Relaxed structures from a DFT study of Ru(acac)3 adsorbed on Ru(0001) precovered with 5.0 O per nm²

They can include metastable forms and reference structures, such as a clean host or a free molecule. Learned potentials proposed many of the starting structures, and made any amorphous part.

A slab (C15H21O14Ru101, net moment 0.7 μB), relaxed in rev-vdW-DF2 with the first 50 atoms held:
151
Lattice="13.5531 0 0 -6.7765 11.7373 0 0 0 30" pbc="T T F"
Ru 0 1.565 6
Ru 2.711 1.565 6
Ru 5.421 1.565 6
Ru 8.132 1.565 6
Ru 10.842 1.565 6
Ru -1.355 3.912 6
Ru 1.355 3.912 6
Ru 4.066 3.912 6
Ru 6.777 3.912 6
Ru 9.487 3.912 6
Ru -2.711 6.26 6
Ru 0 6.26 6
Ru 2.711 6.26 6
Ru 5.421 6.26 6
Ru 8.132 6.26 6
Ru -4.066 8.607 6
Ru -1.355 8.607 6
Ru 1.355 8.607 6
Ru 4.066 8.607 6
Ru 6.776 8.607 6
Ru -5.421 10.955 6
Ru -2.711 10.955 6
Ru 0 10.955 6
Ru 2.711 10.955 6
Ru 5.421 10.955 6
Ru 1.355 0.782 8.138
Ru 4.066 0.782 8.138
Ru 6.777 0.782 8.138
Ru 9.487 0.782 8.138
Ru 12.198 0.782 8.138
Ru 0 3.13 8.138
Ru 2.711 3.13 8.138
Ru 5.421 3.13 8.138
Ru 8.132 3.13 8.138
Ru 10.843 3.13 8.138
Ru -1.355 5.477 8.138
Ru 1.355 5.477 8.138
Ru 4.066 5.477 8.138
Ru 6.777 5.477 8.138
Ru 9.487 5.477 8.138
Ru -2.711 7.825 8.138
Ru 0 7.825 8.138
Ru 2.711 7.825 8.138
Ru 5.421 7.825 8.138
Ru 8.132 7.825 8.138
Ru -4.066 10.172 8.138
Ru -1.355 10.172 8.138
Ru 1.355 10.172 8.138
Ru 4.066 10.172 8.138
Ru 6.777 10.172 8.138
Ru 8.12 1.57 10.241
Ru -2.72 6.254 10.235
Ru 4.068 8.599 10.248
Ru 0.005 1.558 10.267
Ru 2.697 1.562 10.276
Ru 5.439 1.565 10.294
Ru 10.845 1.562 10.271
Ru -1.351 3.933 10.304
Ru 1.35 3.898 10.263
Ru 4.062 3.914 10.267
Ru 6.785 3.903 10.3
Ru 9.491 3.917 10.265
Ru -0.014 6.249 10.274
Ru 8.146 6.244 10.297
Ru 2.73 6.276 10.291
Ru 5.425 6.276 10.292
Ru -4.058 8.61 10.289
Ru -1.361 8.599 10.29
Ru 1.369 8.607 10.257
Ru 6.771 8.612 10.258
Ru -2.711 10.948 10.283
Ru 2.7 10.942 10.326
Ru 5.432 10.947 10.309
Ru -5.426 10.964 10.252
Ru 0.008 10.964 10.259
Ru 4.082 0.783 12.348
Ru 12.133 0.786 12.327
Ru 2.694 3.099 12.322
Ru 1.358 5.458 12.304
Ru 9.569 0.721 12.412
Ru 1.354 0.81 12.366
Ru 6.792 0.8 12.399
Ru -0.021 3.09 12.388
Ru 5.42 3.124 12.395
Ru 8.143 3.12 12.421
Ru 10.891 3.102 12.378
Ru 4.076 5.495 12.354
Ru 6.782 5.48 12.382
Ru 9.481 5.505 12.419
Ru 0.015 7.811 12.35
Ru 2.724 7.814 12.42
Ru 5.439 7.829 12.414
Ru 8.14 7.806 12.351
Ru -2.706 7.907 12.387
Ru -3.973 10.135 12.395
Ru -1.432 10.127 12.384
Ru 1.34 10.167 12.435
Ru 6.792 10.196 12.448
Ru 4.076 10.267 12.421
Ru -1.244 5.494 12.501
O 8.202 1.521 13.645
O 9.55 3.905 13.634
O -2.717 6.379 13.614
O 1.309 8.535 13.649
O 4.084 8.677 13.633
O -0.126 10.938 13.622
O -5.309 11.018 13.619
O 6.853 8.552 13.665
H 7.277 5.99 14.139
H 3.882 0.179 14.256
O 1.113 5.421 14.297
C 4.232 2.403 14.417
O 2.956 2.889 14.4
C -0.461 3.606 14.541
C 5.366 4.703 14.46
C -0.262 5.092 14.455
O 4.218 5.43 14.486
H -1.534 3.35 14.612
C 5.372 3.262 14.555
C 4.309 0.996 14.93
C 6.593 5.442 14.904
H 6.278 2.806 14.964
H 5.331 0.69 15.181
H 7.301 4.776 15.416
H -0.725 6.985 15.413
H 12.335 1.258 15.509
Ru 2.569 4.591 15.453
H 6.29 6.291 15.535
C 0.219 2.879 15.597
C -0.84 5.908 15.598
H 0.484 0.761 15.691
H -1.904 5.682 15.738
H 3.638 0.922 15.803
C -0.265 1.512 15.992
O 1.181 3.354 16.281
O 2.335 6.305 16.446
H -0.287 5.656 16.519
H 3.383 8.795 16.576
O 3.876 3.904 16.818
H -0.368 1.46 17.086
C 3.224 6.786 17.236
C 3.09 8.259 17.495
C 4.49 4.668 17.659
H 2.04 8.513 17.692
H 6.221 3.413 17.845
C 4.263 6.04 17.828
H 3.722 8.596 18.325
C 5.521 3.959 18.496
H 4.902 6.563 18.538
H 5.024 3.209 19.131
H 6.082 4.651 19.134
